Relaxed structures from a DFT study of HBr adsorbed on N-terminated ε-TaN(10-11)

They can include metastable forms and reference structures, such as a clean host or a free molecule. Learned potentials proposed many of the starting structures, and made any amorphous part.

A slab (BrHN48Ta48), relaxed in rev-vdW-DF2 with the first 56 atoms held:
98
Lattice="10.7408 0 0 0 10.4199 0 0 0 25" pbc="T T F"
N 3.712 1.023 6
N 9.083 3.628 6
N 3.712 6.233 6
N 9.083 8.838 6
Ta 5.541 0 6.553
Ta 0.17 2.605 6.553
Ta 5.541 5.21 6.553
Ta 0.17 7.815 6.553
Ta 2.224 0 6.961
N 7.594 0.559 6.961
Ta 7.594 2.605 6.961
N 2.224 3.164 6.961
Ta 2.224 5.21 6.961
N 7.594 5.769 6.961
Ta 7.594 7.815 6.961
N 2.224 8.374 6.961
Ta 9.648 0 7.369
Ta 4.277 2.605 7.369
Ta 9.648 5.21 7.369
Ta 4.277 7.815 7.369
N 0.735 1.023 7.922
N 6.106 3.628 7.922
N 0.735 6.233 7.922
N 6.106 8.838 7.922
N 5.292 1.023 8.447
N 10.662 3.628 8.447
N 5.292 6.233 8.447
N 10.662 8.838 8.447
Ta 7.12 0 9
Ta 1.75 2.605 9
Ta 7.12 5.21 9
Ta 1.75 7.815 9
Ta 3.803 0 9.408
N 9.174 0.559 9.408
Ta 9.174 2.605 9.408
N 3.803 3.164 9.408
Ta 3.803 5.21 9.408
N 9.174 5.769 9.408
Ta 9.174 7.815 9.408
N 3.803 8.374 9.408
Ta 0.486 0 9.816
Ta 5.857 2.605 9.816
Ta 0.486 5.21 9.816
Ta 5.857 7.815 9.816
N 2.315 1.023 10.369
N 7.685 3.628 10.369
N 2.315 6.233 10.369
N 7.685 8.838 10.369
N 6.872 1.023 10.894
N 1.501 3.628 10.894
N 6.872 6.233 10.894
N 1.501 8.838 10.894
Ta 8.7 0 11.447
Ta 3.33 2.605 11.447
Ta 8.7 5.21 11.447
Ta 3.33 7.815 11.447
Ta 0.019 2.591 11.849
Ta 5.387 10.409 11.846
N 0.013 0.553 11.853
N 5.378 3.154 11.853
Ta 5.394 5.194 11.855
N 0.004 5.761 11.855
Ta 0.014 7.804 11.856
N 5.386 8.368 11.863
Ta 7.433 2.599 12.267
Ta 2.063 5.207 12.267
Ta 7.444 7.818 12.273
Ta 2.068 10.418 12.263
N 3.902 1.022 12.792
N 9.27 3.624 12.792
N 3.905 6.231 12.797
N 9.273 8.851 12.789
N 8.413 1 13.332
N 3.041 3.606 13.337
N 3.043 8.812 13.334
N 8.413 6.198 13.368
Ta 10.355 0.014 13.925
Ta 4.972 2.624 13.934
Ta 10.35 5.225 13.927
Ta 4.99 7.847 13.94
Ta 6.855 0.014 14.266
N 1.634 0.593 14.315
Ta 1.488 2.602 14.267
N 7.002 3.176 14.326
Ta 6.838 5.183 14.267
N 1.638 5.799 14.325
Ta 1.497 7.809 14.268
N 6.995 8.437 14.304
Ta 3.727 0.031 14.593
Ta 9.104 2.625 14.587
Ta 3.731 5.24 14.589
Ta 9.108 7.825 14.624
N 0.018 8.802 15.144
N 5.362 0.987 15.162
N 10.737 3.59 15.162
N 5.359 6.198 15.161
Br 8.423 6.531 16.853
H 7.274 7.269 17.52

A slab (BrHN48Ta48), relaxed in rev-vdW-DF2 with the first 56 atoms held:
98
Lattice="10.7408 0 0 0 10.4199 0 0 0 25" pbc="T T F"
N 3.712 1.023 6
N 9.083 3.628 6
N 3.712 6.233 6
N 9.083 8.838 6
Ta 5.541 0 6.553
Ta 0.17 2.605 6.553
Ta 5.541 5.21 6.553
Ta 0.17 7.815 6.553
Ta 2.224 0 6.961
N 7.594 0.559 6.961
Ta 7.594 2.605 6.961
N 2.224 3.164 6.961
Ta 2.224 5.21 6.961
N 7.594 5.769 6.961
Ta 7.594 7.815 6.961
N 2.224 8.374 6.961
Ta 9.648 0 7.369
Ta 4.277 2.605 7.369
Ta 9.648 5.21 7.369
Ta 4.277 7.815 7.369
N 0.735 1.023 7.922
N 6.106 3.628 7.922
N 0.735 6.233 7.922
N 6.106 8.838 7.922
N 5.292 1.023 8.447
N 10.662 3.628 8.447
N 5.292 6.233 8.447
N 10.662 8.838 8.447
Ta 7.12 0 9
Ta 1.75 2.605 9
Ta 7.12 5.21 9
Ta 1.75 7.815 9
Ta 3.803 0 9.408
N 9.174 0.559 9.408
Ta 9.174 2.605 9.408
N 3.803 3.164 9.408
Ta 3.803 5.21 9.408
N 9.174 5.769 9.408
Ta 9.174 7.815 9.408
N 3.803 8.374 9.408
Ta 0.486 0 9.816
Ta 5.857 2.605 9.816
Ta 0.486 5.21 9.816
Ta 5.857 7.815 9.816
N 2.315 1.023 10.369
N 7.685 3.628 10.369
N 2.315 6.233 10.369
N 7.685 8.838 10.369
N 6.872 1.023 10.894
N 1.501 3.628 10.894
N 6.872 6.233 10.894
N 1.501 8.838 10.894
Ta 8.7 0 11.447
Ta 3.33 2.605 11.447
Ta 8.7 5.21 11.447
Ta 3.33 7.815 11.447
Ta 5.387 5.199 11.847
Ta 0.019 7.801 11.849
N 0.004 0.551 11.855
Ta 0.014 2.594 11.856
N 5.386 3.158 11.863
N 0.013 5.763 11.853
N 5.378 8.364 11.853
Ta 5.394 10.405 11.855
Ta 7.443 2.608 12.273
Ta 2.068 5.208 12.263
Ta 7.433 7.808 12.267
Ta 2.063 10.417 12.267
N 3.905 1.022 12.797
N 9.273 3.642 12.788
N 3.902 6.232 12.792
N 9.27 8.834 12.792
N 3.043 3.602 13.334
N 8.413 6.21 13.332
N 3.041 8.816 13.337
N 8.413 0.988 13.369
Ta 10.35 0.015 13.927
Ta 4.99 2.637 13.94
Ta 10.355 5.224 13.926
Ta 4.972 7.833 13.934
N 1.638 0.589 14.325
Ta 1.497 2.599 14.268
N 6.994 3.226 14.304
Ta 6.855 5.223 14.266
N 1.634 5.803 14.315
Ta 1.488 7.812 14.267
N 7.002 8.387 14.326
Ta 6.838 10.393 14.268
Ta 3.729 0.03 14.589
Ta 9.108 2.615 14.623
Ta 3.727 5.241 14.594
Ta 9.104 7.836 14.587
N 0.017 3.592 15.144
N 5.357 0.988 15.161
N 5.362 6.197 15.162
N 10.738 8.8 15.161
Br 8.414 1.32 16.85
H 7.253 2.058 17.493
